Trigonal ZrVBr6 from first principles

This crystal was derived from HfVBr6 (P-31m; itself a constructed crystal) by replacing Hf by Zr.

How was it computed?
The geometry is from r2SCAN+D3(BJ) (our DFT code, 500 eV cutoff) under symmetry constraints. Values from the hybrid HSE06+D3(BJ) (our DFT code) and rVV10 (our DFT code) follow a separate relaxation.

Computing times, on virtual CPUs of a shared AMD EPYC server
Method | k-points | One run
r2SCAN+D3(BJ) (our DFT code) | 4×4×2 | 54 s on 2 CPUs
rVV10 (our DFT code) | 4×4×2 | 31 s on 2 CPUs
revTPSS (VASP) | 4×4×2 | not given
HISS (our DFT code) | 3×3×1 | 80 s on 2 CPUs
HSE06+D3(BJ) (our DFT code) | 3×3×2 | 62 s on 4 CPUs
PBEsol+DMFT (w2dynamics) | 6×6×6 | not given
One run is the wall time to compute the 16-atom cell from scratch, at fixed geometry with those k-points, plus any analysis of its bands, orbitals and charges, which differs between methods. Semilocal runs correct the energies, forces and stresses of HSE06+D3(BJ) (our DFT code) for a coarse k-mesh, and a single run's time leaves them out. DMFT's k-points and times are for primitive cells, which can have fewer atoms, and one run covers its bands and all the iterations of its loop.

The formation energy's elemental references include the Br2 molecule. HSE06+D3(BJ) (our DFT code): In tests on layered crystals, this functional made a layer's own lattice about 1% too small, and put the layers about 3% too close. The HSE06+D3(BJ) k-mesh is coarse, which can put its gap about 0.05 eV off. Bulk ZrVBr6 was computed with one antiparallel order, which can lower its symmetry. At its relaxed geometry under rVV10, the parallel order ends about 70 meV per magnetic atom higher, and no other order was tried.

What does the calculation predict?
Property | Method and value
Band gap (eV) | r2SCAN+D3(BJ) gives 1.19, HSE06+D3(BJ) gives 2.38, rVV10 gives 0.49
Formation energy (eV/atom) | r2SCAN+D3(BJ) gives −1.674, HSE06+D3(BJ) gives −1.698, rVV10 gives −1.482
Volume per atom (Å³) | r2SCAN+D3(BJ) gives 30.21, HSE06+D3(BJ) gives 28.81, rVV10 gives 29.82
Bulk modulus (GPa) | HSE06+D3(BJ) gives 16, rVV10 gives 17

In r2SCAN+D3(BJ) the gap is nearly direct; the valence edge is mainly V d. The hybrid HISS in our DFT code disagrees on the band gap, giving 3.13 eV. Dynamical mean-field theory (PBEsol+DMFT in w2dynamics; U = 5.8 eV and J = 0.64 eV on V d; a static U of 3 eV on Br p) describes the paramagnet at 600 K. Such results depend on U and J, and a gap is typically 0.6 eV off. The paramagnet is an insulator, whose states are 77% V d just below the gap and 30% just above. It has a gap of about 1.6 eV and unscreened d moments of up to 2.9 μB.

What is known of its stability?
At 0 K, r2SCAN+D3(BJ) finds no imaginary vibration at the zone centre.

Where are the atoms?
data_ZrVBr6
_symmetry_space_group_name_H-M 'P-31m'
_symmetry_Int_Tables_number 162
_cell_length_a 6.63
_cell_length_b 6.63
_cell_length_c 6.349
_cell_angle_alpha 90
_cell_angle_beta 90
_cell_angle_gamma 120
loop_
_atom_site_label
_atom_site_fract_x
_atom_site_fract_y
_atom_site_fract_z
V1 0 0 0.5
Br1 0 0.3153 0.2533
Zr1 0 0 0